Relaxed structures from a DFT study of gaseous SnMeI3; name: triiodo(methyl)tin

They can include metastable forms and fragments. An ion may have rearranged or come apart. Learned potentials proposed many of the starting structures.

The neutral form of SnMeI3 (1 C, 3 H, 3 I and 1 Sn atoms, singlet), relaxed in ωB97X-D3(BJ):
8
pbc="F F F"
Sn 0.526 0.503 0.419
C -0.798 -0.763 -0.637
H -0.532 -1.799 -0.429
H -0.703 -0.557 -1.703
H -1.816 -0.563 -0.305
I 0.369 0.065 3.005
I -0.055 3.027 -0.02
I 3.009 0.086 -0.33

The cation of SnMeI3 (1 C, 3 H, 3 I and 1 Sn atoms, charge +1, doublet), relaxed in ωB97X-D3(BJ):
8
pbc="F F F"
Sn 0.367 0.319 0.584
C -0.889 -0.858 -0.625
H -0.658 -1.905 -0.435
H -0.701 -0.599 -1.665
H -1.922 -0.644 -0.351
I 0.443 0.125 3.146
I 0.529 2.887 -0.209
I 2.83 0.675 -0.445

The anion of SnMeI3 (1 C, 3 H, 3 I and 1 Sn atoms, charge -1, doublet), relaxed in ωB97X-D3(BJ):
8
pbc="F F F"
Sn 0.717 0.682 0.468
C -0.685 -0.667 -0.454
H -0.432 -1.688 -0.165
H -0.618 -0.558 -1.538
H -1.691 -0.419 -0.113
I 0.137 -0.051 3.131
I -0.443 3.056 -0.513
I 3.014 -0.357 -0.814
